Relaxed structures: I4/mcm Zr2Ni(101) on P-3m1 PtSe2(0001)

3 cells of Zr2Ni(101) on 7 of PtSe2(0001), with [010] along [1-100]; the film is strained by +4.8% and +0.2% in the plane and −2.5% along its normal. The learned potential PET-MAD placed the film on the substrate, for up to three pairs of terminations. DFT then relaxed up to 6 Å on each side of the interface, with the rest of the substrate held and the rest of the film rigid, and the same atoms of each slab alone.

The interface (18 Ni, 21 Pt, 42 Se and 36 Zr atoms), relaxed in r2SCAN+rVV10:
117
Lattice="0 6.461 0 -13.056 -3.2305 0 0 0 38.4" pbc="T T F"
Se -11.186 -2.155 6.577
Se -13.051 1.076 6.577
Se -9.32 1.076 6.577
Se -5.59 1.076 6.577
Se -1.86 1.076 6.577
Se -7.455 4.306 6.577
Se -3.725 4.306 6.577
Pt -11.186 -0.001 7.882
Pt -7.455 -0.001 7.882
Pt -3.725 -0.001 7.882
Pt -13.051 3.23 7.882
Pt -9.32 3.23 7.882
Pt -5.59 3.23 7.882
Pt -1.86 3.23 7.882
Se -13.053 -1.078 9.168
Se -9.323 -1.078 9.168
Se -5.593 -1.078 9.168
Se -11.188 2.153 9.168
Se -7.458 2.153 9.168
Se -3.728 2.153 9.168
Se -1.863 5.383 9.168
Se -11.191 -2.154 11.868
Se -9.326 1.077 11.868
Se -5.595 1.077 11.868
Se -1.865 1.077 11.868
Se -7.461 4.307 11.868
Se -3.73 4.307 11.868
Se 0 4.307 11.868
Pt -11.191 0 13.171
Pt -7.461 0 13.171
Pt -3.73 0 13.171
Pt 0 0 13.171
Pt -9.326 3.231 13.171
Pt -5.595 3.231 13.171
Pt -1.865 3.231 13.171
Se -9.326 -1.077 14.473
Se -5.595 -1.077 14.473
Se -11.191 2.154 14.473
Se -7.461 2.154 14.473
Se -3.73 2.154 14.473
Se 0 2.154 14.473
Se -1.865 5.384 14.473
Se -5.68 1.118 16.908
Se -10.709 -2.457 16.975
Se -7.421 4.231 17.05
Se -9.441 0.826 17.094
Se -2.066 1.127 17.129
Se -3.701 4.478 17.156
Se -0.13 4.538 17.156
Pt -11.46 -0.336 17.662
Pt -12.924 -2.81 17.753
Pt -7.518 -0.156 18.303
Pt -5.533 3.214 18.292
Pt -9.034 3.058 18.416
Pt -1.935 3.348 18.368
Pt -3.825 0.091 18.455
Se -5.692 -1.136 19.768
Se -7.158 1.927 19.77
Se -0.21 2.112 19.782
Se -3.766 2.311 19.808
Se -10.802 2.524 20.073
Se -1.306 5.535 20.844
Se -9.894 -0.636 20.931
Zr -8.381 3.699 21.299
Zr -3.701 0.102 21.35
Zr -12.252 0.65 21.446
Ni -1.14 1.367 21.847
Zr -7.275 0.288 21.978
Ni -9.776 1.564 22.019
Ni -5.585 4.625 21.984
Zr -2.646 3.418 22.056
Zr -11.618 -2.581 22.158
Zr -5.472 2.471 23.402
Zr -1.108 5.764 23.587
Ni -7.29 -1.764 23.738
Zr -9.817 -0.607 23.665
Ni -2.924 1.43 23.706
Ni -11.594 1.622 23.848
Zr -4.582 -0.716 24.131
Zr -8.888 2.614 24.175
Zr -0.208 2.617 24.15
Zr -7.155 0.435 25.417
Zr -2.83 3.634 25.414
Zr -11.586 -2.731 25.456
Ni -4.587 1.532 25.737
Ni -8.909 -1.683 25.841
Ni -0.242 4.787 25.836
Zr -6.274 3.699 26.124
Zr -10.679 0.522 26.212
Zr -1.981 0.517 26.189
Zr -4.541 -0.625 27.424
Zr -8.893 2.606 27.424
Zr -0.189 2.606 27.424
Ni -10.623 -1.693 27.77
Ni -6.271 1.538 27.77
Ni -1.919 4.768 27.77
Zr -8.018 -0.637 28.132
Zr -12.37 2.594 28.132
Zr -3.666 2.594 28.132
Zr -10.599 0.504 29.441
Zr -1.895 0.504 29.441
Zr -6.247 3.734 29.441
Ni -12.267 -1.67 29.781
Ni -7.915 1.56 29.781
Ni -3.563 4.791 29.781
Zr -5.352 0.506 30.134
Zr -9.704 3.736 30.134
Zr -1 3.736 30.134
Zr -8.021 -0.605 31.341
Zr -12.373 2.625 31.341
Zr -3.669 2.625 31.341
Ni -9.742 1.494 31.645
Ni -1.038 1.494 31.645
Ni -5.39 4.725 31.645
Zr -11.589 -0.687 31.948
Zr -2.885 -0.687 31.948
Zr -7.237 2.543 31.948

The strained slab of I4/mcm Zr2Ni(101) alone (18 Ni and 36 Zr atoms), relaxed in r2SCAN+rVV10:
54
Lattice="0 6.461 0 -13.056 -3.2305 0 0 0 24" pbc="T T F"
Zr -12.271 0.543 6.804
Zr -3.567 0.543 6.804
Zr -7.919 3.774 6.804
Ni -9.841 1.628 7.155
Ni -1.137 1.628 7.155
Ni -5.489 4.858 7.155
Zr -11.542 -2.768 7.462
Zr -7.19 0.462 7.462
Zr -2.838 3.693 7.463
Zr -9.867 -0.63 8.672
Zr -5.515 2.6 8.672
Zr -1.163 5.831 8.672
Ni -7.308 -1.684 9.007
Ni -11.66 1.547 9.007
Ni -2.956 1.546 9.007
Zr -9.009 2.631 9.35
Zr -0.305 2.631 9.35
Zr -4.657 -0.599 9.35
Zr -11.608 -2.699 10.663
Zr -7.257 0.531 10.663
Zr -2.904 3.762 10.663
Ni -8.97 -1.628 11.02
Ni -4.618 1.603 11.02
Ni -0.266 4.834 11.02
Zr -10.706 0.53 11.378
Zr -2.002 0.53 11.378
Zr -6.354 3.76 11.378
Zr -4.577 -0.584 12.636
Zr -8.929 2.647 12.636
Zr -0.225 2.647 12.636
Ni -10.658 -1.652 12.982
Ni -6.306 1.579 12.982
Ni -1.954 4.809 12.982
Zr -8.054 -0.596 13.344
Zr -12.406 2.635 13.344
Zr -3.702 2.635 13.344
Zr -10.635 0.545 14.653
Zr -1.931 0.545 14.653
Zr -6.283 3.775 14.653
Ni -12.303 -1.629 14.992
Ni -7.951 1.601 14.992
Ni -3.599 4.832 14.992
Zr -5.388 0.547 15.345
Zr -9.739 3.777 15.345
Zr -1.036 3.777 15.345
Zr -8.057 -0.564 16.553
Zr -12.409 2.666 16.553
Zr -3.705 2.666 16.553
Ni -9.778 1.536 16.857
Ni -1.074 1.536 16.857
Ni -5.426 4.766 16.857
Zr -11.625 -0.646 17.16
Zr -2.921 -0.646 17.16
Zr -7.273 2.584 17.16
